Relaxed structures: amorphous SiO2/HfO2 with an oxide layer of 75% Cs and 25% Ca

Each slab has the added oxide between SiO2 below and HfO2 above. Learned potentials melted, quenched and relaxed it. DFT then relaxed only its middle, for up to 12 steps.

A slab (Ca2Cs6Hf24O101Si24), relaxed in r2SCAN:
157
Lattice="10.5 0 0 0 10.5 0 0 0 30" pbc="T T F"
O 0.985 2.749 5.252
O 1.237 5.369 5.379
O 4.037 5.784 5.45
O 2.121 0.061 5.626
O 10.129 0.573 5.627
O 2.299 7.861 5.604
O 9.185 4.072 5.835
Si 0.334 4.105 5.95
O 6.572 4.59 5.938
Si 2.515 6.272 5.927
O 8.583 8.67 5.932
Si 1.067 1.28 5.961
O 7.373 2.01 6.014
O 6.233 7.219 5.998
Si 5.492 5.781 6.264
Si 7.741 3.559 6.466
Si 1.964 9.177 6.501
Si 9.562 9.841 6.54
O 6.373 9.893 6.471
Si 7.108 8.425 6.631
Si 7.122 0.737 7.029
O 0.416 9.106 7.051
O 1.441 1.63 7.53
O 2.531 6.176 7.545
O 8.574 0.166 7.557
O 0.587 4.054 7.55
O 5.068 5.57 7.824
O 2.905 9.26 7.827
O 7.752 3.458 8.121
O 3.155 3.699 8.095
O 7.347 8.009 8.19
O 6.284 1.317 8.286
Si 1.657 3.068 8.267
Si 3.575 5.255 8.379
Si 7.244 2.315 9.167
Si 2.78 8.952 9.421
O 8.737 1.808 9.475
O 1.255 3.129 9.838
O 4.205 8.305 9.829
Si 7.794 8.351 9.758
O 3.54 5.458 9.941
O 1.491 8.016 9.853
O 7.816 9.934 10.02
Cs 9.069 5.104 10.078
O 10.497 0.273 10.196
O 9.36 7.981 10.18
O 2.583 10.375 10.183
Si 8.939 0.541 10.433
O 6.677 2.627 10.629
O 6.646 7.554 10.609
Si 0.322 8.079 11.021
Si 5.104 7.914 11.131
Si 1.337 0.216 11.152
Si 1.357 3.198 11.482
Si 3.914 5.088 11.506
O 8.466 1.001 11.905
O 1.584 1.621 11.906
O 2.459 4.302 11.943
O 4.321 6.704 11.927
O 5.093 4.245 12.05
O 0.351 6.828 12.029
O 0.837 9.371 11.961
Si 7.178 2.025 12.095
O 10.41 3.517 12.149
O 5.296 9.161 12.123
O 5.985 1.212 12.76
O 7.84 3.159 13.026
O 8.956 5.41 13.154
Si 5.038 10.393 13.2
O 3.517 0.235 13.287
Si 9.322 3.832 13.387
Si 9.884 6.768 13.461
O 8.957 8.043 13.452
Cs 2.577 7.975 14.04
Cs 6.459 6.855 14.247
O 5.765 9.868 14.565
Cs 4.894 3.266 14.74
O 0.286 6.441 14.74
O 9.861 3.412 14.804
Cs 1.603 1.214 15.05
Cs 8.696 10.289 15.101
O 4.117 0.853 16.354
Ca 0.041 4.938 16.379
O 4.069 8.139 16.371
Hf 5.21 9.809 16.509
O 6.94 8.639 16.809
O 1.575 3.637 17.476
O 6.162 0.887 18.01
Ca 3.837 2.28 18.027
O 5.895 3.627 18.034
O 9.119 3.708 18.09
O 2.004 6.306 18.106
O 9.291 6.375 18.118
O 1.804 1.059 18.202
O 9.176 1.18 18.193
O 5.706 6.456 18.218
Hf 3.829 7.463 18.195
O 9.38 8.893 18.164
Hf 7.588 7.704 18.366
Hf 0.337 2.466 18.555
Hf 7.471 2.497 18.565
O 2.246 8.789 18.577
Hf 0.467 7.751 18.742
O 4.844 9.115 18.7
O 3.812 3.964 19.625
Hf 5.648 4.986 19.614
Hf 2.178 5.048 19.735
Hf 9.122 5.062 19.744
Hf 9.174 10.295 19.698
O 7.409 9.168 19.777
Hf 2.051 10.419 19.751
Hf 5.778 10.46 19.765
O 0.45 3.922 19.968
O 7.426 3.885 20.041
O 3.913 0.886 20.125
O 7.496 6.406 20.141
O 7.458 1.225 20.226
O 0.376 6.442 20.242
O 3.827 6.472 20.155
O 0.363 9.181 20.151
O 0.362 1.19 20.251
O 2.151 0.004 21.867
O 5.66 0.007 21.865
O 9.161 0.007 21.86
O 2.149 5.256 21.869
O 5.658 5.261 21.865
O 9.155 5.26 21.871
O 2.154 2.528 22.067
O 5.656 2.532 22.057
O 9.155 2.534 22.058
O 2.163 7.781 22.064
O 5.663 7.784 22.055
O 9.166 7.782 22.063
Hf 0.402 1.414 22.35
Hf 7.408 1.416 22.346
Hf 3.906 1.416 22.352
Hf 0.412 6.664 22.357
Hf 3.912 6.667 22.35
Hf 7.412 6.667 22.351
Hf 5.657 4.001 23.446
Hf 5.665 9.249 23.447
Hf 9.165 9.252 23.448
Hf 2.154 3.999 23.452
Hf 9.155 4 23.452
Hf 2.164 9.249 23.452
O 0.407 0.038 23.821
O 3.909 0.04 23.82
O 7.417 0.04 23.816
O 0.406 5.289 23.829
O 3.905 5.291 23.818
O 7.403 5.292 23.824
O 0.401 2.847 23.879
O 7.404 2.85 23.875
O 3.908 2.851 23.877
O 0.417 8.097 23.884
O 3.919 8.099 23.879
O 7.412 8.1 23.877

A slab (Ca2Cs6Hf24O101Si24), relaxed in r2SCAN:
157
Lattice="10.5 0 0 0 10.5 0 0 0 30" pbc="T T F"
O 5.09 1.649 5.235
O 3.092 10.142 5.217
O 2.459 2.173 5.25
O 7.808 2.2 5.5
O 2.63 7.328 5.524
Si 3.602 1.123 5.72
O 10.441 2.784 5.815
O 6.095 4.151 5.761
O 2.141 4.635 5.908
O 9.418 0.23 5.978
Si 6.279 2.517 5.951
O 0.182 6.115 5.97
Si 1.507 3.139 6.147
Si 3.26 8.761 6.067
Si 9.194 1.832 6.276
Si 1.749 6.162 6.3
O 4.846 8.746 6.291
O 8.343 5.433 6.407
O 9.32 8.074 6.534
O 6.265 6.781 6.707
Si 6.777 5.261 6.752
O 7.219 9.412 6.83
Si 9.443 6.507 6.906
Si 8.832 9.543 6.931
Si 6.088 8.315 7.197
O 3.617 1.126 7.351
O 2.619 8.9 7.545
O 6.202 2.205 7.55
O 1.699 2.822 7.742
O 8.988 1.961 7.901
O 1.749 6.509 7.908
O 6.53 4.688 8.251
Si 3.077 2.262 8.378
O 9.324 9.931 8.429
O 4.138 3.494 8.478
O 9.465 6.393 8.537
Si 5.746 3.326 8.628
Si 2.61 7.685 8.62
O 5.972 8.357 8.83
O 3.969 6.852 8.933
Si 9.018 0.854 9.15
O 2.797 1.715 9.843
O 7.541 0.641 9.852
Si 4.98 7.698 9.902
Ca 0.503 3.258 10.002
O 1.853 8.053 9.985
Si 9.63 6.332 10.138
O 10.034 1.366 10.219
O 6.044 3.122 10.222
O 8.165 5.675 10.503
O 0.258 5.352 10.655
O 4.138 8.819 10.721
O 9.565 7.824 10.814
O 5.645 6.609 10.881
Si 2.551 8.842 11.234
O 1.795 10.269 11.265
Si 2.375 1.293 11.401
Si 7.467 0.595 11.467
Si 7.04 6.119 11.534
Si 6.502 3.191 11.794
O 1.492 2.522 11.883
O 5.998 0.291 12.042
O 7.777 2.165 11.986
O 8.436 9.925 12.053
Si 8.881 8.356 12.184
O 6.747 4.723 12.322
O 3.553 0.993 12.443
Cs 3.23 5.042 12.388
O 7.572 7.352 12.442
O 2.469 8.047 12.611
O 5.352 2.707 12.806
Si 5.02 1.096 13.118
O 9.804 8.203 13.453
Cs 9.902 4.738 13.599
Cs 0.006 0.895 13.908
Si 2.508 7.836 14.279
O 5.126 0.66 14.606
O 1.432 6.635 14.617
O 3.949 7.492 14.805
O 1.703 9.088 14.982
Cs 6.554 8.489 15.225
Hf 10.43 8.016 15.359
O 9.385 6.402 15.841
O 9.328 9.636 15.786
Cs 3.398 10.464 16.782
Cs 3.036 5.814 17.094
O 10.463 1.227 17.243
O 0.244 4.511 17.633
O 10.396 8.126 17.68
Hf 9.417 10.015 17.701
Hf 9.431 6.133 17.81
O 7.497 9.595 17.932
O 7.511 6.553 17.989
Hf 10 2.82 18.288
O 8.349 4.047 18.686
O 8.379 1.378 18.971
O 2.474 8.13 18.999
O 5.509 1.208 19.216
O 5.51 4.444 19.239
O 5.401 8.122 19.253
Hf 6.921 2.825 19.494
Hf 6.337 6.337 19.504
Hf 6.389 9.862 19.493
O 10.042 6.546 19.735
O 10.092 9.908 19.814
Hf 0.75 8.128 20.02
O 0.018 2.505 20.15
Hf 3.6 8.116 20.634
Hf 9.318 0.993 20.832
O 4.551 6.301 20.795
Ca 9.459 4.742 20.9
O 4.668 9.871 20.873
Hf 4.343 1.278 21.036
O 2.994 2.846 20.999
Hf 4.359 4.385 21.047
O 7.579 10.122 21.041
O 8.032 2.742 21.141
O 5.591 2.823 21.105
O 7.43 6.128 21.067
O 1.97 6.714 21.111
O 2.034 9.549 21.13
O 0.523 1.091 22.695
O 5.772 1.085 22.706
O 0.518 4.586 22.695
O 5.768 4.58 22.708
O 0.52 8.088 22.696
O 5.769 8.076 22.708
O 3.052 1.085 22.89
O 8.3 1.083 22.9
O 3.048 4.589 22.892
O 8.295 4.58 22.908
O 3.05 8.088 22.892
O 8.298 8.082 22.903
Hf 1.934 2.836 23.174
Hf 7.184 2.83 23.195
Hf 1.933 6.337 23.176
Hf 7.183 6.332 23.194
Hf 1.935 9.837 23.176
Hf 7.187 9.832 23.19
Hf 4.518 1.083 24.287
Hf 9.776 1.084 24.285
Hf 4.517 4.585 24.289
Hf 9.775 4.581 24.287
Hf 4.517 8.084 24.289
Hf 9.773 8.084 24.286
O 0.571 2.837 24.652
O 3.371 2.836 24.703
O 5.813 2.831 24.667
O 8.628 2.83 24.72
O 0.57 6.335 24.653
O 3.371 6.338 24.708
O 5.814 6.329 24.667
O 8.629 6.335 24.716
O 0.569 9.839 24.651
O 3.37 9.835 24.711
O 5.813 9.833 24.657
O 8.627 9.835 24.716

A slab (Ca2Cs6Hf24O101Si24), relaxed in r2SCAN:
157
Lattice="10.5 0 0 0 10.5 0 0 0 30" pbc="T T F"
O 2.104 0.169 5.342
O 1.002 2.716 5.279
O 2.278 7.878 5.301
O 9.487 4.816 5.396
O 1.642 5.239 5.408
O 3.65 2.209 5.544
O 10.461 9.365 5.604
Si 0.465 4.179 5.821
Si 2.14 1.703 5.894
Si 1.547 9.244 5.883
O 7.857 9.764 5.95
O 6.905 5.936 6.044
O 4.192 6.049 5.986
Si 2.596 6.413 6.006
O 9.032 7.354 5.987
O 5.622 3.816 6.143
O 6.033 1.217 6.316
Si 8.516 5.862 6.258
Si 9.152 8.893 6.415
Si 4.952 2.414 6.492
Si 5.515 5.344 6.659
Si 6.982 0.121 7.018
O 0.287 3.91 7.411
O 2.01 1.713 7.53
O 1.738 9.137 7.486
O 2.138 6.531 7.561
O 8.753 5.523 7.821
O 6.092 9.52 7.848
O 8.085 0.843 8.002
O 4.447 2.524 8.042
O 9.304 9.105 8.051
O 5.449 5.414 8.295
O 3.814 0.083 8.41
Si 2.284 7.912 8.383
Si 9.769 4.477 8.512
Si 3.244 1.565 8.572
O 3.886 8.082 8.632
Si 4.805 9.402 8.819
Si 9.1 10.458 8.976
O 8.698 3.398 9.22
O 0.037 0.471 9.48
O 1.318 7.803 9.609
O 10.492 5.212 9.803
Si 5.209 5.186 9.857
O 2.504 1.516 10.021
O 6.745 1.59 10.111
O 6.225 4.008 10.186
O 3.622 5.046 10.208
Cs 8.182 7.259 10.246
Si 7.497 3.025 10.309
O 5.466 9.665 10.298
O 8.193 10.032 10.275
Si 1.143 0.8 10.728
O 5.629 6.418 10.841
Si 6.777 0.156 10.86
Si 1.517 8.116 11.168
O 1.678 9.714 11.31
Si 0.205 5.558 11.417
Si 3.098 5.665 11.641
O 2.893 7.343 11.648
O 0.282 7.213 11.729
O 8.028 3.067 11.818
O 0.567 1.571 11.923
O 1.651 5.014 11.9
O 9.462 5.12 12.274
O 6.526 0.078 12.4
Si 5.669 6.173 12.519
Ca 4.735 9.371 12.619
O 4.23 5.364 12.75
O 6.935 5.252 12.802
Si 8.229 4.242 12.952
O 5.637 7.583 13.2
Cs 9.827 0.175 14.212
O 8.478 3.801 14.414
O 8.371 8.375 15.624
Cs 6.951 1.265 15.981
Cs 5.825 7.509 16.264
Cs 2.616 1.259 16.365
Ca 9.188 4.723 16.377
Cs 2.595 5.202 16.498
Si 9.374 8.272 16.842
O 4.932 3.137 16.856
O 0.049 3.154 16.937
O 10.135 6.782 16.917
O 10.321 9.613 16.945
O 4.84 10.07 17.101
O 8.763 8.263 18.431
O 9.029 4.741 18.635
O 3.426 7.414 18.621
O 9.124 1.295 18.718
Hf 5.261 3.112 18.709
O 1.152 1.17 18.816
O 6.47 1.331 18.764
O 6.353 4.961 18.788
Hf 10.373 2.977 18.866
O 1.058 4.88 18.87
O 0.841 8.239 19.008
Hf 10.301 10.074 18.998
Hf 5.13 10.232 18.975
Hf 10.25 6.489 19.06
O 6.006 8.245 19.055
O 3.935 1.644 19.285
O 3.857 4.539 19.257
Hf 4.936 6.408 19.474
O 3.529 9.824 20.179
Hf 7.786 1.321 20.334
Hf 7.742 4.742 20.322
Hf 2.41 8.14 20.279
Hf 7.598 8.31 20.33
Hf 2.381 1.087 20.398
Hf 2.308 4.878 20.445
O 8.861 9.949 20.441
O 8.96 3.059 20.523
O 8.821 6.586 20.464
O 1.418 2.995 20.732
O 6.391 3.072 20.762
O 1.037 6.485 20.829
O 1.079 10.019 20.82
O 6.385 10.102 20.811
O 6.381 6.499 20.91
O 3.607 6.511 20.959
O 2.287 1.274 22.497
O 7.534 1.27 22.485
O 2.29 4.771 22.503
O 7.537 4.777 22.487
O 2.287 8.266 22.497
O 7.535 8.268 22.491
O 5.007 1.262 22.685
O 10.262 1.272 22.686
O 5.012 4.765 22.694
O 10.264 4.769 22.691
O 5.011 8.263 22.691
O 10.262 8.27 22.685
Hf 0.88 3.02 22.985
Hf 6.123 3.014 22.969
Hf 0.881 6.52 22.982
Hf 6.129 6.515 22.979
Hf 0.878 10.019 22.976
Hf 6.125 10.015 22.974
Hf 3.543 1.261 24.082
Hf 8.79 1.269 24.07
Hf 3.546 4.762 24.087
Hf 8.79 4.769 24.074
Hf 3.543 8.261 24.082
Hf 8.793 8.269 24.073
O 7.498 3.021 24.436
O 2.251 10.018 24.448
O 7.499 10.025 24.443
O 2.251 3.014 24.46
O 4.694 3.009 24.504
O 9.938 3.018 24.506
O 2.251 6.521 24.459
O 4.694 6.511 24.509
O 7.5 6.52 24.453
O 9.94 6.521 24.5
O 4.694 10.011 24.507
O 9.94 10.019 24.499

A slab (Ca2Cs6Hf24O101Si24), relaxed in r2SCAN:
157
Lattice="10.5 0 0 0 10.5 0 0 0 30" pbc="T T F"
O 3.56 4.599 5.151
O 1.228 3.155 5.354
O 6.222 5.467 5.405
O 5.62 2.829 5.477
O 1.014 5.761 5.504
O 0.452 0.403 5.748
Si 5.069 4.354 5.798
Si 2.032 4.522 5.803
O 8.871 6.285 5.819
O 6.392 0.08 5.862
O 6.923 8.059 5.926
O 0.21 8.219 6.009
Si 7.275 6.494 6.16
Si 0.953 1.858 6.315
Si 10.4 6.647 6.305
Si 6.131 1.59 6.429
Si 7.186 9.444 6.741
Si 10.399 9.663 6.681
O 2.431 1.623 6.924
O 8.786 9.761 6.851
O 7.603 1.926 6.988
O 10.278 2.245 7.369
O 4.848 4.446 7.404
O 2.263 4.556 7.415
O 5.017 1.381 7.583
O 8.531 4.134 7.744
O 7.056 6.276 7.752
Si 8.781 2.547 7.876
O 0.083 6.417 7.915
Si 3.51 1.493 8.116
O 0.661 9.747 8.127
O 6.623 9.384 8.276
Si 3.548 4.322 8.373
Si 7.683 5.137 8.682
O 2.318 7.961 8.686
O 3.064 0.186 8.926
O 3.448 2.837 9.021
Si 1.603 6.506 8.971
Si 1.92 9.49 9.099
O 6.392 4.241 9.322
O 3.042 5.589 9.253
O 8.77 2.136 9.436
Si 6.788 9.745 9.831
O 6.639 0.856 10.151
O 8.147 5.496 10.235
O 8.285 9.342 10.376
O 1.003 6.393 10.45
O 1.446 9.531 10.634
Si 7.848 1.796 10.72
Si 6.884 4.553 10.843
O 5.702 8.995 10.766
O 7.368 3.143 11.487
O 8.663 0.967 11.845
O 5.885 5.243 11.849
O 3.412 6.191 11.777
Si 1.766 6.198 11.937
Si 8.631 9.838 11.905
Si 1.167 9.179 12.198
Cs 2.776 2.727 12.356
Si 5.77 8.976 12.407
O 10.049 9.344 12.451
O 1.469 7.667 12.626
O 1.143 5.008 12.734
Si 4.719 6.041 12.734
O 7.355 9.318 12.8
O 5.425 7.511 12.969
O 4.766 10.071 13.025
O 2.093 10.151 13.068
Cs 9.067 6.191 13.449
O 4.384 5.329 14.09
Si 3.446 10.208 14.055
O 3.413 1.123 14.771
O 3.471 9.028 15.141
Ca 3.399 6.836 15.637
Cs 5.641 2.8 15.682
O 8.83 7.029 16.099
O 10.209 9.729 16.398
Cs 6.621 9.105 16.457
O 1.385 6.869 16.582
Cs 1.568 3.975 16.75
Ca 2.896 0.052 16.869
Hf 10.281 7.812 16.998
O 8.611 1.228 17.34
O 4.689 6.238 17.277
Si 10.046 0.472 17.407
O 0.955 1.279 17.43
O 4.844 0.824 17.568
Cs 7.604 5.272 17.794
O 10.023 0.014 19.029
O 10.218 7.89 19.029
O 10.319 5.176 19.055
Hf 4.47 6.613 19.149
O 6.175 7.76 19.111
O 2.805 0.082 19.231
O 2.892 2.595 19.239
O 2.771 5.294 19.226
O 2.835 7.882 19.224
O 6.455 2.405 19.256
Hf 4.546 1.319 19.402
Hf 8.241 1.432 19.442
O 9.946 2.539 19.424
Hf 1.194 1.316 19.672
Hf 1.197 6.448 19.69
O 4.987 4.989 20.332
O 7.889 10.175 20.281
O 8.064 4.889 20.638
O 4.897 10.213 20.583
Hf 9.912 4.082 20.745
Hf 9.862 9.042 20.697
Hf 2.958 3.95 20.77
Hf 6.431 8.771 20.767
Hf 2.942 9.176 20.763
Hf 6.479 3.762 20.873
O 1.066 10.307 21.021
O 1.275 2.6 21.247
O 1.191 5.124 21.222
O 1.109 7.821 21.248
O 8.16 2.4 21.273
O 4.617 2.578 21.253
O 4.574 7.754 21.253
O 8.249 7.877 21.294
O 2.911 3.711 22.914
O 6.414 3.714 22.911
O 9.905 3.717 22.915
O 2.927 8.96 22.907
O 6.421 8.963 22.907
O 9.913 8.965 22.914
O 2.916 1.185 23.103
O 6.42 1.188 23.102
O 9.918 1.187 23.105
O 2.92 6.433 23.107
O 6.42 6.435 23.109
O 9.919 6.439 23.117
Hf 1.167 2.301 23.396
Hf 4.668 2.302 23.392
Hf 8.168 2.306 23.394
Hf 1.172 7.548 23.397
Hf 4.671 7.551 23.393
Hf 8.168 7.554 23.399
Hf 2.917 4.965 24.499
Hf 6.416 4.965 24.499
Hf 9.915 4.966 24.504
Hf 2.922 10.213 24.492
Hf 6.421 10.216 24.491
Hf 9.919 10.217 24.497
O 1.169 0.86 24.922
O 4.669 0.864 24.917
O 8.171 0.866 24.919
O 1.161 3.669 24.87
O 4.666 3.671 24.866
O 8.161 3.672 24.872
O 1.171 6.111 24.929
O 4.665 6.114 24.925
O 8.166 6.116 24.929
O 1.177 8.919 24.864
O 4.675 8.922 24.865
O 8.165 8.924 24.871

A slab (Ca2Cs6Hf24O101Si24), relaxed in r2SCAN:
157
Lattice="10.5 0 0 0 10.5 0 0 0 30" pbc="T T F"
O 8.038 7.598 5.377
O 9.515 9.741 5.4
O 1.297 8.131 5.463
O 1.598 0.231 5.627
O 1.614 5.299 5.58
O 8.597 4.931 5.763
O 2.584 2.646 5.876
O 6.602 9.758 5.856
Si 8.099 9.102 6.007
Si 0.568 9.525 5.96
O 4.185 0.449 6.338
Si 8.619 6.443 6.341
Si 1.216 6.733 6.303
O 0.085 3.268 6.375
Si 1.607 3.85 6.384
Si 2.69 1.112 6.459
O 10.165 6.702 6.743
Si 9.147 3.828 6.838
O 7.977 2.748 7.004
Si 5.559 10.349 6.996
O 2.138 6.81 7.638
O 8.351 9.051 7.619
O 0.426 9.484 7.586
O 6.371 1.012 7.743
O 7.773 6.522 7.714
O 2.039 4.202 7.903
O 2.243 1.185 8.029
O 9.152 0.88 8.204
Si 7.746 1.691 8.2
O 5.19 9.317 8.227
O 9.245 4.48 8.346
Si 9.56 9.828 8.374
Si 2.451 5.575 8.651
Si 8.066 5.465 8.894
O 4.051 5.562 8.896
O 6.657 4.666 8.973
Si 2.637 1.128 9.598
O 7.494 2.167 9.687
O 4.071 0.442 9.81
Si 5.235 4.87 9.781
Si 4.773 9.466 9.811
O 9.613 9.375 9.91
O 5.009 3.275 10.042
O 1.559 5.671 9.984
O 8.53 6.19 10.222
O 1.534 0.193 10.347
O 2.539 2.542 10.4
O 3.789 8.346 10.452
Si 6.328 2.621 10.716
O 6.065 9.514 10.798
Cs 9.926 2.81 10.966
O 5.495 5.549 11.247
Si 9.292 9.515 11.488
O 5.904 1.423 11.646
O 7.165 3.675 11.617
Si 1.426 5.723 11.599
O 8.157 0.105 11.78
Si 8.887 6.511 11.754
Si 1.538 0.038 11.977
Si 2.58 2.812 12.047
O 10.352 5.884 12.028
Si 3.463 8.111 12.098
O 8.87 8.08 12.063
Si 6.526 10.472 12.051
O 1.783 4.257 12.193
O 2.23 6.978 12.151
O 0.074 9.972 12.343
Si 6.472 4.924 12.464
O 2.674 9.547 12.5
O 1.614 1.553 12.589
O 7.773 5.904 12.728
O 3.871 2.835 12.884
O 4.609 7.776 13.073
O 6.205 10.394 13.58
O 6.026 4.363 13.853
Ca 5.463 2.068 14.141
Cs 6.668 8.021 15.112
Cs 0.229 7.299 15.231
Cs 3.321 4.848 15.555
Cs 8.576 0.791 15.662
Cs 2.953 10.303 15.753
Ca 6.976 4.36 16.039
O 5.749 2.513 16.235
O 0.224 9.604 16.311
O 5.686 5.961 16.431
O 4.353 0.631 18.108
O 4.37 4.241 18.146
O 9.598 4.254 18.058
O 1.569 7.633 18.122
O 9.578 7.564 18.064
O 4.328 7.916 18.109
O 6.876 0.638 18.175
O 1.603 0.884 18.163
O 9.606 0.936 18.151
O 6.878 4.212 18.195
O 1.596 4.272 18.186
O 6.834 7.881 18.219
Hf 5.535 2.455 18.343
Hf 0.268 9.507 18.274
Hf 5.523 6.089 18.4
Hf 0.304 2.544 18.653
Hf 0.28 5.973 18.659
Hf 5.544 9.512 18.708
Hf 2.947 0.742 19.692
Hf 8.212 0.778 19.698
Hf 8.172 4.248 19.72
Hf 3.02 4.253 19.683
Hf 8.22 7.735 19.675
Hf 2.922 7.79 19.666
O 9.296 9.493 19.732
O 4.076 2.462 19.849
O 4.035 6.055 19.855
O 9.361 2.563 20.046
O 9.349 5.962 20.041
O 1.562 9.505 20.042
O 6.812 2.478 20.089
O 6.825 6.005 20.099
O 4.095 9.514 20.091
O 1.579 2.526 20.194
O 1.559 6.013 20.193
O 6.846 9.523 20.234
O 2.72 0.759 21.83
O 7.97 0.759 21.834
O 2.718 4.259 21.832
O 7.97 4.258 21.836
O 2.72 7.759 21.829
O 7.972 7.758 21.834
O 0.192 0.759 22.023
O 5.442 0.759 22.026
O 0.19 4.26 22.027
O 5.44 4.257 22.026
O 0.191 7.759 22.026
O 5.444 7.758 22.025
Hf 1.306 2.51 22.313
Hf 6.558 2.509 22.319
Hf 1.305 6.01 22.313
Hf 6.557 6.007 22.317
Hf 1.307 9.509 22.311
Hf 6.558 9.508 22.316
Hf 3.97 0.757 23.416
Hf 9.223 0.757 23.417
Hf 3.969 4.256 23.417
Hf 9.22 4.258 23.42
Hf 3.97 7.757 23.413
Hf 9.221 7.758 23.419
O 2.675 2.51 23.788
O 5.117 2.508 23.843
O 7.926 2.511 23.794
O 10.368 2.507 23.84
O 2.674 6.013 23.787
O 5.115 6.006 23.839
O 7.925 6.01 23.792
O 10.367 6.009 23.841
O 2.676 9.512 23.786
O 5.117 9.507 23.839
O 7.926 9.511 23.791
O 10.369 9.509 23.839

A slab (Ca2Cs6Hf24O101Si24), relaxed in r2SCAN:
157
Lattice="10.5 0 0 0 10.5 0 0 0 30" pbc="T T F"
O 3.55 8.438 5.235
O 6.117 7.909 5.297
O 0.806 8.001 5.43
O 8.722 7.001 5.468
O 2.307 5.9 5.676
O 5.354 0.035 5.894
O 6.654 5.325 5.938
Si 2.321 7.546 5.857
Si 4.986 8.916 5.922
Si 7.18 6.887 6.027
O 6.625 2.439 6.299
Si 10.06 7.42 6.334
Si 6.469 0.862 6.819
O 7.717 10.283 6.763
O 0.992 3.598 6.87
Si 6.401 3.985 6.88
Si 1.484 5.181 6.925
O 0.138 6.085 7.095
O 4.889 4.062 7.45
O 9.618 8.591 7.385
O 7.299 7.582 7.513
O 2.421 7.739 7.472
O 4.834 8.659 7.528
Si 8.091 9.01 7.75
O 7.447 4.266 8.079
Si 1.266 2.675 8.205
O 2.571 5.163 8.151
O 0.709 1.144 8.318
Si 3.432 8.661 8.322
O 2.777 10.134 8.315
O 6.251 1.048 8.444
O 2.889 2.609 8.396
Si 3.678 4.028 8.516
Si 1.503 0.04 9.25
O 5.883 6.129 9.24
O 7.861 9.539 9.245
Si 7.231 5.231 9.323
O 0.613 3.464 9.469
Si 6.74 0.119 9.717
O 8.55 6.05 9.745
O 0.477 9.353 9.699
O 3.443 8.145 9.828
O 4.107 4.475 10.063
O 5.523 9.729 10.333
O 6.713 4.391 10.607
O 2.166 0.467 10.739
Si 5.345 5.448 10.723
O 7.32 1.04 10.893
Si 4.593 8.53 10.899
Si 0.304 3.381 11.078
O 9.689 2.186 11.233
Si 10.379 8.97 11.178
Si 9.043 6.062 11.286
O 5.179 7.128 11.33
O 9.864 7.465 11.392
O 10.053 4.822 11.514
O 9.321 10.064 11.651
Si 8.681 1.076 11.858
O 1.524 3.262 12.059
O 3.789 9.281 12.132
Si 2.364 10.076 12.101
Cs 4.578 2.35 12.161
O 1.172 9.004 12.194
O 5.266 5.075 12.385
O 7.906 6.033 12.45
Cs 2.383 5.967 12.641
Si 6.513 5.654 13.312
O 8.328 1.297 13.37
O 2.409 0.446 13.496
Cs 6.13 9.872 14.121
O 6.128 6.913 14.195
Cs 9.821 3.59 14.289
O 6.933 4.363 14.257
Si 1.798 0.303 15.005
O 0.987 9.552 15.377
O 4.583 4.494 15.603
Si 6.154 4.026 15.696
O 2.1 1.553 15.901
Cs 8.92 7.225 15.876
Cs 8.868 0.66 16.137
O 6.207 2.46 16.084
Ca 5.199 6.784 16.213
O 6.456 8.635 16.706
Ca 3.957 2.672 16.751
O 6.802 5.111 16.759
O 5.29 0.152 18.475
O 2.624 3.415 18.519
O 5.301 3.399 18.549
O 0.145 3.461 18.512
O 5.31 6.837 18.468
O 0.107 6.937 18.488
O 0.081 10.442 18.519
O 7.805 0.012 18.618
O 2.577 6.943 18.559
O 7.83 6.96 18.617
Hf 6.522 8.752 18.634
O 2.551 10.447 18.61
O 7.843 3.376 18.655
Hf 6.595 5.179 18.848
Hf 1.264 1.669 18.958
Hf 6.523 1.728 18.995
Hf 1.262 5.214 18.982
Hf 1.3 8.704 18.962
Hf 3.988 6.943 20.047
Hf 9.212 3.448 20.099
Hf 3.966 3.468 20.123
Hf 9.167 6.978 20.093
O 5.046 8.713 20.145
Hf 9.169 10.415 20.107
Hf 3.979 10.465 20.06
O 10.337 1.692 20.348
O 5.093 5.187 20.33
O 10.371 8.69 20.35
O 5.093 1.728 20.447
O 10.352 5.212 20.366
O 2.54 1.725 20.532
O 2.552 5.175 20.532
O 7.846 5.193 20.531
O 2.552 8.682 20.544
O 7.849 8.715 20.523
O 7.825 1.682 20.586
O 3.717 3.455 22.229
O 8.966 3.453 22.227
O 3.718 6.944 22.228
O 8.966 6.95 22.227
O 3.72 10.445 22.223
O 8.972 10.447 22.227
O 1.187 3.448 22.418
O 6.437 3.45 22.422
O 1.188 6.947 22.419
O 6.439 6.947 22.424
O 1.192 10.448 22.426
O 6.443 10.446 22.416
Hf 2.304 1.699 22.708
Hf 7.555 1.7 22.704
Hf 2.307 5.199 22.71
Hf 7.556 5.199 22.71
Hf 2.307 8.697 22.706
Hf 7.559 8.697 22.709
Hf 4.969 3.448 23.814
Hf 10.218 3.448 23.812
Hf 4.969 6.946 23.815
Hf 10.22 6.947 23.813
Hf 4.972 10.445 23.807
Hf 10.219 10.447 23.815
O 0.863 1.699 24.237
O 3.672 1.7 24.179
O 6.114 1.695 24.229
O 8.92 1.702 24.18
O 0.867 5.195 24.236
O 3.674 5.205 24.188
O 6.118 5.194 24.239
O 8.924 5.205 24.185
O 0.869 8.695 24.235
O 3.676 8.698 24.178
O 6.119 8.699 24.236
O 8.926 8.7 24.185
